Relaxed structures: BaZrN2

In BaZrN2, every Zr atom was replaced by Sn or Hf. Each began in the structure of BaZrN2, and the atoms and the lattice relaxed within its symmetry.

BaZrN2 (P4/nmm), relaxed in optB88-vdW (VASP):
{"group": "P4/nmm", "origin": 2, "cell": {"a": 4.175, "c": 8.387}, "sites": [["Ba", "2c", 0.25, 0.25, 0.6523], ["N", "2a", 0.25, 0.75, 0], ["N", "2c", 0.25, 0.25, 0.3264], ["Zr", "2c", 0.25, 0.25, 0.0878]]}

BaZrN2 (P4/nmm), relaxed in MS0 (VASP):
{"group": "P4/nmm", "origin": 2, "cell": {"a": 4.161, "c": 8.408}, "sites": [["Ba", "2c", 0.25, 0.25, 0.65], ["N", "2a", 0.25, 0.75, 0], ["N", "2c", 0.25, 0.25, 0.325], ["Zr", "2c", 0.25, 0.25, 0.0883]]}

BaHfN2 (P4/nmm), relaxed in optB88-vdW (VASP):
{"group": "P4/nmm", "origin": 2, "cell": {"a": 4.135, "c": 8.381}, "sites": [["Ba", "2c", 0.25, 0.25, 0.6515], ["Hf", "2c", 0.25, 0.25, 0.0857], ["N", "2a", 0.25, 0.75, 0], ["N", "2c", 0.25, 0.25, 0.323]]}

BaHfN2 (P4/nmm), relaxed in MS0 (VASP):
{"group": "P4/nmm", "origin": 2, "cell": {"a": 4.113, "c": 8.391}, "sites": [["Ba", "2c", 0.25, 0.25, 0.6506], ["Hf", "2c", 0.25, 0.25, 0.0857], ["N", "2a", 0.25, 0.75, 0], ["N", "2c", 0.25, 0.25, 0.3207]]}
